Relaxed surfaces of MgPtSn (F-43m)

Miller indices refer to the conventional cell with roughly a = 6.2 Å. A slab's termination, or an adsorbate's site, needn't be the most stable one. Unless it was free, the lattice is the bulk crystal's, which may come from another functional.

A (110) slab (4 Mg, 4 Pt and 4 Sn atoms), relaxed in RPBE:
12
Lattice="4.5323 0 0 0 6.4096 0 0 0 21.1184" pbc="T T F"
Sn 0 0.053 7.109
Pt 2.266 1.537 7.324
Mg 0 3.106 7.303
Pt 0 4.87 9.348
Mg 2.266 0.022 9.494
Sn 2.266 3.231 9.461
Mg 0 3.227 11.625
Sn 0 0.026 11.657
Pt 2.266 1.665 11.771
Pt 0 4.742 13.794
Mg 2.266 6.31 13.815
Sn 2.266 3.258 14.01

A (110) slab with H added as an adsorbate (1 H, 8 Mg, 8 Pt and 8 Sn atoms), relaxed in RPBE with the first 12 atoms held:
25
Lattice="4.5323 6.4096 0 -4.5323 6.4096 0 0 0 21.1184" pbc="T T F"
Sn 0 0.053 5.859
Sn 0 6.463 5.859
Mg 0 3.106 6.053
Pt -2.266 7.947 6.074
Pt 2.266 7.947 6.074
Mg 0 9.515 6.053
Pt 0 4.87 8.098
Pt 0 11.28 8.098
Sn -2.266 3.231 8.211
Sn 2.266 3.231 8.211
Mg -2.266 6.432 8.244
Mg 2.266 6.432 8.244
Mg 0 9.624 10.35
Sn 0 0.04 10.403
Mg 0 3.228 10.395
Sn 0 6.389 10.442
Pt -2.266 8.066 10.525
Pt 2.266 8.066 10.525
Mg -2.234 6.274 12.547
Mg 2.233 6.274 12.547
Pt 0 11.177 12.538
Pt 0 4.65 12.685
Sn -2.187 9.626 12.761
Sn 2.186 9.626 12.761
H 0 3.802 14.07

A (110) slab with H added as an adsorbate (1 H, 8 Mg, 8 Pt and 8 Sn atoms), relaxed in RPBE with the first 12 atoms held:
25
Lattice="4.5323 6.4096 0 -4.5323 6.4096 0 0 0 21.1184" pbc="T T F"
Sn 0 0.053 5.859
Sn 0 6.463 5.859
Mg 0 3.106 6.053
Pt -2.266 7.947 6.074
Pt 2.266 7.947 6.074
Mg 0 9.515 6.053
Pt 0 4.87 8.098
Pt 0 11.28 8.098
Sn -2.266 3.231 8.211
Sn 2.266 3.231 8.211
Mg -2.266 6.432 8.244
Mg 2.266 6.432 8.244
Sn 0.012 0.036 10.398
Mg -0.006 3.23 10.38
Sn 0.01 6.451 10.417
Pt -2.257 8.081 10.527
Pt 2.263 8.058 10.498
Mg 0.007 9.706 10.452
Pt 0.002 4.778 12.539
Sn -2.35 3.333 12.674
Sn 2.305 3.322 12.703
Mg -2.248 6.414 12.663
Mg 2.27 6.436 12.687
Pt 0.016 11.371 12.727
H 4.04 6.191 13.772

A (110) slab with CO added as an adsorbate (1 C, 8 Mg, 1 O, 8 Pt and 8 Sn atoms), relaxed in RPBE with the first 12 atoms held:
26
Lattice="4.5323 6.4096 0 -4.5323 6.4096 0 0 0 21.1184" pbc="T T F"
Sn 0 0.053 5.859
Sn 0 6.463 5.859
Mg 0 3.106 6.053
Pt -2.266 7.947 6.074
Pt 2.266 7.947 6.074
Mg 0 9.515 6.053
Pt 0 4.87 8.098
Pt 0 11.28 8.098
Sn -2.266 3.231 8.211
Sn 2.266 3.231 8.211
Mg -2.266 6.432 8.244
Mg 2.266 6.432 8.244
Sn 0 0.048 10.404
Sn 0 6.426 10.432
Mg 0 9.625 10.36
Mg 0 3.328 10.505
Pt -2.28 8.087 10.505
Pt 2.28 8.087 10.505
Pt 0 11.153 12.515
Mg -2.304 6.373 12.583
Mg 2.304 6.374 12.585
Sn -2.247 3.29 12.709
Sn 2.246 3.291 12.707
Pt 0 4.971 12.908
C -0.003 5.632 14.699
O -0.006 5.948 15.82

A (110) slab (8 Mg, 8 Pt and 8 Sn atoms), relaxed in RPBE with the first 12 atoms held:
24
Lattice="4.5323 6.4096 0 -4.5323 6.4096 0 0 0 21.1184" pbc="T T F"
Sn 0 0.053 5.859
Sn 0 6.463 5.859
Mg 0 3.106 6.053
Pt -2.266 7.947 6.074
Pt 2.266 7.947 6.074
Mg 0 9.515 6.053
Pt 0 4.87 8.098
Pt 0 11.28 8.098
Sn -2.266 3.231 8.211
Sn 2.266 3.231 8.211
Mg -2.266 6.432 8.244
Mg 2.266 6.432 8.244
Sn 0 0.028 10.412
Mg 0 3.23 10.382
Sn 0 6.438 10.412
Mg 0 9.639 10.38
Pt -2.266 8.079 10.521
Pt 2.266 8.079 10.521
Pt 0 4.742 12.552
Mg -2.267 6.304 12.562
Mg 2.267 6.304 12.562
Pt 0 11.151 12.551
Sn -2.266 3.247 12.772
Sn 2.266 3.248 12.772
